Relaxed structures: Cs6OTe2

The amount of As in Cs6OTe2 was varied, by putting it in place of one Te atom in cells of 36 and 18 atoms. In each cell the atoms and the lattice relaxed.

Cs6OTe2 (Fm-3m), relaxed in r2SCAN (our DFT code):
{"group": "Fm-3m", "cell": {"a": 11.574}, "sites": [["Cs", "24e", 0, 0, 0.241], ["O", "4a", 0, 0, 0], ["Te", "8c", 0.25, 0.25, 0.25]]}

Cs6OTe2 (Fm-3m), relaxed in PBEsol (our DFT code):
{"group": "Fm-3m", "cell": {"a": 11.357}, "sites": [["Cs", "24e", 0, 0, 0.2421], ["O", "4a", 0, 0, 0], ["Te", "8c", 0.25, 0.25, 0.25]]}

Cs6OTe2 (Fm-3m), relaxed in r2SCAN+D3(BJ)-ATM (our DFT code):
{"group": "Fm-3m", "cell": {"a": 11.476}, "sites": [["Cs", "24e", 0, 0, 0.2422], ["O", "4a", 0, 0, 0], ["Te", "8c", 0.25, 0.25, 0.25]]}

As substituting for Te in Cs6OTe2 (Fm-3m), 12.5% As, spin-polarized, relaxed in r2SCAN (our DFT code):
{"group": "P-43m", "cell": {"a": 11.551}, "sites": [["As", "1a", 0, 0, 0], ["Cs", "12i", 0.0084, 0.2486, 0.7514], ["Cs", "12i", 0.2497, 0.2497, 0.5091], ["O", "4e", 0.2494, 0.2494, 0.7506], ["Te", "1b", 0.5, 0.5, 0.5], ["Te", "3c", 0, 0.5, 0.5], ["Te", "3d", 0, 0, 0.5]]}

As substituting for Te in Cs6OTe2 (Fm-3m), 12.5% As, spin-polarized, relaxed in PBEsol (our DFT code):
{"group": "P-43m", "cell": {"a": 11.333}, "sites": [["As", "1a", 0, 0, 0], ["Cs", "12i", 0.0073, 0.2485, 0.7515], ["Cs", "12i", 0.2497, 0.2497, 0.508], ["O", "4e", 0.2494, 0.2494, 0.7506], ["Te", "1b", 0.5, 0.5, 0.5], ["Te", "3c", 0, 0.5, 0.5], ["Te", "3d", 0, 0, 0.5]]}

As substituting for Te in Cs6OTe2 (Fm-3m), 12.5% As, spin-polarized, relaxed in r2SCAN+D3(BJ)-ATM (our DFT code):
{"group": "P-43m", "cell": {"a": 11.454}, "sites": [["As", "1a", 0, 0, 0], ["Cs", "12i", 0.0071, 0.2485, 0.7515], ["Cs", "12i", 0.2497, 0.2497, 0.5078], ["O", "4e", 0.2493, 0.2493, 0.7507], ["Te", "1b", 0.5, 0.5, 0.5], ["Te", "3c", 0, 0.5, 0.5], ["Te", "3d", 0, 0, 0.5]]}

As substituting for Te in Cs6OTe2 (Fm-3m), 25% As, spin-polarized, relaxed in r2SCAN (our DFT code) (doubtful: the run may have ended in a false, metastable or unconverged electronic or spin state):
{"group": "P-4m2", "cell": {"a": 8.138, "c": 11.544}, "sites": [["As", "1d", 0, 0, 0.5], ["Cs", "2g", 0, 0.5, 0.0094], ["Cs", "2g", 0, 0.5, 0.4924], ["Cs", "8l", 0.2407, 0.2573, 0.2517], ["O", "2g", 0, 0.5, 0.2515], ["Te", "1a", 0, 0, 0], ["Te", "1b", 0.5, 0.5, 0], ["Te", "1c", 0.5, 0.5, 0.5]]}

As substituting for Te in Cs6OTe2 (Fm-3m), 25% As, spin-polarized, relaxed in PBEsol (our DFT code):
{"group": "P-4m2", "cell": {"a": 7.983, "c": 11.329}, "sites": [["As", "1d", 0, 0, 0.5], ["Cs", "2g", 0, 0.5, 0.0083], ["Cs", "2g", 0, 0.5, 0.4935], ["Cs", "8l", 0.2418, 0.2561, 0.2518], ["O", "2g", 0, 0.5, 0.2514], ["Te", "1a", 0, 0, 0], ["Te", "1b", 0.5, 0.5, 0], ["Te", "1c", 0.5, 0.5, 0.5]]}

As substituting for Te in Cs6OTe2 (Fm-3m), 25% As, spin-polarized, relaxed in r2SCAN+D3(BJ)-ATM (our DFT code) (doubtful: the run may have ended in a false, metastable or unconverged electronic or spin state):
{"group": "P-4m2", "cell": {"a": 8.068, "c": 11.446}, "sites": [["As", "1d", 0, 0, 0.5], ["Cs", "2g", 0, 0.5, 0.0081], ["Cs", "2g", 0, 0.5, 0.4936], ["Cs", "8l", 0.2419, 0.2559, 0.2518], ["O", "2g", 0, 0.5, 0.2515], ["Te", "1a", 0, 0, 0], ["Te", "1b", 0.5, 0.5, 0], ["Te", "1c", 0.5, 0.5, 0.5]]}

As substituting for Te in Cs6OTe2 (Fm-3m), 25% As, spin-polarized, relaxed in HSE06 (VASP) (doubtful: the run may have ended in a false, metastable or unconverged electronic or spin state):
{"group": "P-4m2", "cell": {"a": 8.175, "c": 11.665}, "sites": [["As", "1d", 0, 0, 0.5], ["Cs", "2g", 0, 0.5, 0.0111], ["Cs", "2g", 0, 0.5, 0.4895], ["Cs", "8l", 0.2395, 0.2584, 0.2503], ["O", "2g", 0, 0.5, 0.251], ["Te", "1a", 0, 0, 0], ["Te", "1b", 0.5, 0.5, 0], ["Te", "1c", 0.5, 0.5, 0.5]]}
